Relaxed surfaces of WTa2B2 (P4/mbm)

Miller indices refer to the conventional cell with roughly a = 6.1 Å, c = 3.3 Å. A slab's termination, or an adsorbate's site, needn't be the most stable one. Unless it was free, the lattice is the bulk crystal's, which may come from another functional.

A (201) slab (20 B, 20 Ta and 10 W atoms), relaxed in r2SCAN:
50
Lattice="6.0943 0 0 0 8.9462 0 0 0 24.8125" pbc="T T F"
B 5.381 0.78 7.576
B 3.761 5.253 7.576
Ta 4.217 2.852 7.745
Ta 4.924 7.326 7.745
W 3.089 0.353 7.965
W 6.052 4.826 7.965
B 2.384 4.343 8.249
B 0.663 8.816 8.249
Ta 1.028 2.262 8.304
Ta 2.019 6.735 8.304
B 5.429 3.189 9.702
B 3.712 7.662 9.702
Ta 5.008 0.773 9.917
Ta 4.133 5.246 9.917
W 3.052 2.72 10.149
W 6.09 7.193 10.149
Ta 1.949 0.196 10.474
Ta 1.098 4.669 10.474
B 0.677 2.262 10.65
B 2.37 6.735 10.65
B 3.706 1.104 11.922
B 5.435 5.577 11.922
Ta 5.022 3.18 12.087
Ta 4.119 7.653 12.087
W 0 0.643 12.406
W 3.047 5.116 12.406
Ta 1.975 2.579 12.725
Ta 1.072 7.052 12.725
B 2.388 0.182 12.891
B 0.659 4.655 12.891
B 3.724 3.497 14.162
B 5.417 7.97 14.162
Ta 4.145 1.09 14.338
Ta 4.996 5.563 14.338
W 0.004 3.039 14.664
W 3.043 7.512 14.664
Ta 1.086 0.513 14.896
Ta 1.961 4.986 14.896
B 2.382 2.57 15.11
B 0.665 7.043 15.11
Ta 4.075 3.497 16.508
Ta 5.066 7.97 16.508
B 5.431 1.416 16.563
B 3.711 5.889 16.563
W 3.005 0.933 16.847
W 0.042 5.406 16.847
Ta 1.17 2.907 17.067
Ta 1.877 7.38 17.067
B 0.713 0.506 17.236
B 2.334 4.979 17.236

A (211) slab (40 B, 40 Ta and 20 W atoms), relaxed in r2SCAN:
100
Lattice="8.9462 0 0 -4.1516 12.9795 0 0 0 25.3741" pbc="T T F"
W 8.879 0.048 7.598
B 6.447 5.972 8.233
Ta 2.244 12.083 8.249
B -0.118 12.439 8.226
Ta -0.166 5.626 8.258
B 2.838 2.874 8.41
B 5.242 9.324 8.4
W 6.926 3.661 8.517
W 0.358 10.1 8.531
Ta -2.195 11.177 8.535
Ta 4.354 4.71 8.552
B 4.353 10.853 8.576
B 7.327 1.252 8.736
Ta 0.478 2.498 8.683
B 1.965 4.35 8.739
Ta 2.863 8.976 8.682
Ta 4.897 1.7 8.878
B 0.726 7.753 8.854
Ta -1.635 8.192 8.888
W 2.409 0.767 9.421
W 4.834 7.272 9.468
Ta 2.283 6.368 10.115
B 6.385 0.307 10.245
B -0.147 6.807 10.24
Ta 4.66 12.823 10.182
B 5.259 3.594 10.357
B -1.301 10.074 10.376
W 0.312 4.406 10.575
Ta 6.729 5.515 10.566
W 2.704 10.881 10.582
Ta 0.172 11.996 10.559
Ta 2.857 3.271 10.732
Ta 5.24 9.773 10.716
B 4.343 5.218 10.82
B -2.221 11.702 10.811
B 0.791 1.977 10.945
Ta 7.328 2.432 10.95
B 3.179 8.481 10.944
Ta 0.76 8.925 10.98
W 4.794 1.537 11.612
W -1.762 8.031 11.635
Ta 2.267 0.635 12.302
B -0.127 1.072 12.317
Ta 4.659 7.127 12.315
B 2.27 7.549 12.294
B -1.294 4.35 12.447
B 1.105 10.848 12.457
Ta 0.185 6.286 12.614
Ta 2.586 12.773 12.623
W 2.719 5.162 12.687
W 5.116 11.652 12.687
Ta 5.252 4.038 12.76
Ta -1.3 10.53 12.752
B 6.731 5.974 12.927
B 0.181 12.455 12.917
B 3.168 2.775 13.08
Ta 0.778 3.197 13.059
B 5.565 9.252 13.057
Ta 3.17 9.688 13.072
W 7.2 2.292 13.739
W 0.644 8.786 13.762
Ta 4.678 1.399 14.394
B 2.258 1.842 14.431
Ta -1.891 7.892 14.424
B 4.647 8.346 14.429
B 1.095 5.106 14.555
Ta 2.581 7.052 14.642
B 3.507 11.601 14.564
Ta 0.198 0.55 14.658
Ta -1.292 4.808 14.808
W 5.125 5.918 14.799
Ta 1.115 11.307 14.815
W -1.417 12.422 14.792
B 6.739 0.249 14.998
B 0.178 6.73 15.017
B 5.585 3.516 15.134
B -0.947 10.017 15.129
Ta 5.572 10.48 15.192
Ta 3.155 3.955 15.259
W 0.603 3.052 15.907
W 3.029 9.557 15.953
Ta 7.073 2.131 16.487
B 4.712 2.571 16.52
Ta 0.541 8.624 16.496
B 3.473 5.974 16.635
B -1.89 9.072 16.638
Ta 2.575 1.348 16.692
Ta 4.96 7.826 16.691
W 5.08 0.223 16.843
Ta 1.083 5.614 16.822
Ta 3.481 12.126 16.839
B -3.067 12.45 16.798
W -1.488 6.663 16.857
B 0.196 1 16.974
B 2.6 7.449 16.964
B -1.009 4.351 17.141
Ta 5.603 4.698 17.117
B 1.404 10.865 17.148
Ta -0.958 11.22 17.125
W 5.505 10.276 17.776

A (110) slab (12 B, 12 Ta and 6 W atoms), relaxed in r2SCAN with the first 10 atoms held:
30
Lattice="3.2746 0 0 0 8.6186 0 0 0 27.2568" pbc="T T F"
Ta 1.637 2.155 11.759
W 0 0 12.387
W 0 4.309 12.387
Ta 1.637 6.464 13.015
B 0 2.155 13.586
Ta 1.637 0.628 14.542
Ta 1.637 3.682 14.542
B 0 5.508 14.542
B 0 7.42 14.542
B 0 2.155 15.497
Ta 1.637 6.464 7.588
W 0 4.346 8.072
W 0 8.582 8.072
Ta 1.637 2.155 8.757
B 0 6.464 9.279
B 0 1.194 10.211
B 0 3.115 10.211
Ta 1.637 4.929 10.226
Ta 1.637 7.998 10.226
B 0 6.464 11.191
Ta 1.637 6.464 16.069
W 0 4.327 16.688
W 0 8.601 16.688
Ta 1.637 2.155 17.422
B 0 6.464 17.815
B 0 1.213 18.731
B 0 3.096 18.731
Ta 1.637 4.942 18.862
Ta 1.637 7.986 18.862
B 0 6.464 19.556

A (100) slab (12 B, 12 Ta and 6 W atoms), relaxed in r2SCAN:
30
Lattice="3.2746 0 0 0 6.0943 0 0 0 32.2951" pbc="T T F"
Ta 1.637 5.1 7.609
B 0 0.587 8.019
W 0 3.032 8.46
B 0 5.375 9.265
Ta 1.637 1.1 9.623
Ta 1.637 4.114 10.474
B 0 2.389 10.89
W 0 0.001 11.586
B 0 3.725 12.244
Ta 1.637 1.976 12.654
Ta 1.637 5.018 13.547
B 0 0.682 13.951
W 0 3.051 14.621
B 0 5.427 15.3
Ta 1.637 1.085 15.705
Ta 1.637 4.132 16.59
B 0 2.379 16.995
W 0 0.004 17.674
B 0 3.729 18.344
Ta 1.637 1.971 18.749
Ta 1.637 5.023 19.641
B 0 0.678 20.051
W 0 3.048 20.709
B 0 5.437 21.405
Ta 1.637 1.066 21.821
Ta 1.637 4.147 22.672
B 0 2.328 23.03
W 0 6.079 23.835
B 0 3.634 24.276
Ta 1.637 2.053 24.686

A (111) slab (32 B, 32 Ta and 16 W atoms), relaxed in r2SCAN:
80
Lattice="8.6186 0 0 0 10.8247 0 0 0 25.3291" pbc="T T F"
B 5.609 5.753 7.676
B 7.319 5.753 7.676
Ta 2.155 2.525 7.992
Ta 6.464 7.857 7.972
B 2.155 4.848 8.141
B 6.464 10.334 8.107
W 4.322 3.993 8.696
W 8.606 3.993 8.696
Ta 4.958 1.247 8.813
Ta 7.97 1.247 8.813
Ta 0.569 6.657 8.75
Ta 3.741 6.657 8.75
W 4.322 9.418 8.766
W 8.606 9.418 8.766
B 2.155 8.429 9.33
B 6.464 2.972 9.477
Ta 2.155 0.034 9.692
Ta 6.464 5.402 9.783
B 1.174 2.257 10.037
B 3.135 2.257 10.037
B 5.511 7.661 10.067
B 7.417 7.661 10.067
Ta 2.155 4.434 10.473
Ta 6.464 9.855 10.462
B 6.464 1.489 10.638
B 2.155 6.9 10.596
W 0 0.538 11.345
W 4.309 0.538 11.345
Ta 0.637 8.648 11.328
Ta 3.673 8.648 11.328
Ta 4.94 3.236 11.368
Ta 7.988 3.236 11.368
W 0.009 5.953 11.355
W 4.3 5.953 11.355
B 6.464 4.98 12.13
B 2.155 10.396 12.071
Ta 2.155 2.03 12.272
Ta 6.464 7.442 12.296
B 1.188 4.231 12.669
B 3.121 4.231 12.669
B 5.498 9.638 12.66
B 7.43 9.638 12.66
Ta 2.155 6.426 13.034
Ta 6.464 1.015 13.057
B 2.155 8.889 13.199
B 6.464 3.473 13.258
W 0 2.506 13.984
W 4.31 2.506 13.984
Ta 4.946 5.221 14.001
Ta 7.982 5.221 14.001
W 4.318 7.916 13.974
W 8.61 7.916 13.974
Ta 0.631 10.633 13.962
Ta 3.679 10.633 13.962
B 2.155 1.555 14.691
B 6.464 6.969 14.733
Ta 2.155 4.013 14.867
Ta 6.464 9.435 14.856
B 5.483 0.787 15.292
B 7.445 0.787 15.292
B 1.201 6.208 15.262
B 3.108 6.208 15.262
Ta 2.155 8.467 15.546
Ta 6.464 3.01 15.637
B 2.155 0.072 15.852
B 6.464 5.439 15.999
Ta 0.649 1.797 16.516
Ta 3.66 1.797 16.516
W 0.012 4.451 16.563
W 4.297 4.451 16.563
Ta 4.878 7.211 16.579
Ta 8.05 7.211 16.579
W 0.012 9.876 16.633
W 4.297 9.876 16.633
B 2.155 3.535 17.223
B 6.464 9.021 17.188
Ta 6.464 0.519 17.337
Ta 2.155 6.012 17.357
B 1.299 8.116 17.653
B 3.01 8.116 17.653

A (221) slab (24 B, 24 Ta and 12 W atoms), relaxed in r2SCAN with the first 22 atoms held:
60
Lattice="8.6186 0 0 4.3093 7.8399 0 0 0 25.277" pbc="T T F"
B 2.155 2.443 10.627
Ta 6.464 4.125 11.05
B 5.508 1.918 11.425
B 7.42 1.918 11.425
W 4.309 5.838 11.425
W 8.619 5.838 11.425
Ta 10.773 7.551 11.801
B 2.155 1.393 12.224
Ta 3.682 3.286 12.325
Ta 9.246 3.286 12.325
B 10.773 5.179 12.427
Ta 6.464 6.861 12.85
W 4.309 0.734 13.225
W 8.619 0.734 13.225
B 5.508 4.654 13.225
B 7.42 4.654 13.225
Ta 6.464 2.447 13.601
B 10.773 4.128 14.024
Ta 3.682 6.022 14.125
Ta 9.246 6.022 14.125
B 6.464 0.075 14.227
Ta 2.155 1.757 14.65
Ta 10.773 6.478 7.626
W 4.296 0.373 7.91
W 8.632 0.373 7.91
B 3.019 4.331 7.966
B 9.909 4.331 7.966
Ta 2.155 2.117 8.315
B 6.464 3.767 8.738
Ta 4.896 5.657 8.732
Ta 8.032 5.657 8.732
B 6.464 7.513 8.687
Ta 6.464 1.378 9.272
W 4.32 3.104 9.511
W 8.608 3.104 9.511
B 9.799 7.022 9.641
B 11.748 7.022 9.641
Ta 10.773 4.822 10.105
B 6.464 6.483 10.405
Ta 0.625 0.545 10.488
Ta 3.685 0.545 10.488
W 4.304 3.471 15.012
W 8.624 3.471 15.012
B 5.499 7.388 15.031
B 7.429 7.388 15.031
Ta 6.464 5.198 15.351
B 6.464 2.856 15.907
B 10.773 6.853 15.927
Ta 4.928 0.917 15.99
Ta 8 0.917 15.99
Ta 10.773 4.469 16.385
B 3.053 2.311 16.798
B 9.875 2.311 16.798
W 4.332 6.141 16.812
W 8.596 6.141 16.812
Ta 2.155 0.033 17.075
B 6.464 1.93 17.432
Ta 4.993 3.608 17.555
Ta 7.935 3.608 17.555
B 6.464 5.529 17.719

A (301) slab (24 B, 24 Ta and 12 W atoms), relaxed in r2SCAN:
60
Lattice="6.0943 0 0 0 11.5607 0 0 0 25.5429" pbc="T T F"
B 3.715 8.613 7.66
W 6.005 8.451 8.079
Ta 2.116 10.246 8.098
Ta 4.187 6.396 8.213
B 5.38 4.342 8.425
B 2.334 7.959 8.49
W 3.074 3.993 8.898
Ta 1.015 5.934 8.871
Ta 4.94 2.024 9.038
B 0.655 3.578 9.279
B 3.742 11.485 9.281
Ta 2.017 1.538 9.705
W 0.021 11.125 9.676
Ta 4.158 9.185 9.874
B 5.433 7.121 10.048
B 2.384 10.777 10.335
Ta 1.1 8.726 10.54
W 3.044 6.731 10.592
Ta 5 4.776 10.725
B 3.709 2.717 10.91
B 0.671 6.389 11.163
W 6.086 2.34 11.435
Ta 1.951 4.316 11.395
Ta 4.123 0.377 11.568
B 5.44 9.893 11.783
B 2.372 1.991 12.028
Ta 1.069 11.492 12.272
Ta 5.014 7.564 12.399
W 3.045 9.524 12.354
B 3.706 5.489 12.636
B 0.659 9.171 12.906
Ta 1.967 7.096 13.144
W 6.093 5.135 13.189
Ta 4.117 3.168 13.271
B 5.419 1.108 13.515
B 2.393 4.767 13.76
Ta 1.076 2.722 13.975
W 3.039 0.759 14.108
Ta 4.998 10.344 14.148
B 3.718 8.271 14.38
B 0.662 0.383 14.633
Ta 1.953 9.884 14.818
Ta 4.147 5.934 15.003
W 6.091 7.928 14.951
B 5.431 3.883 15.208
B 2.385 7.539 15.495
Ta 1.111 5.475 15.669
Ta 5.064 1.562 15.838
W 3.068 3.535 15.867
B 0.695 3.175 16.262
B 3.702 11.082 16.264
Ta 1.893 1.075 16.505
W 0.027 10.667 16.645
Ta 4.062 8.726 16.672
B 5.381 6.701 17.053
B 2.333 10.317 17.118
Ta 1.14 8.264 17.33
Ta 5.164 4.414 17.445
W 2.958 6.209 17.464
B 0.668 6.047 17.882
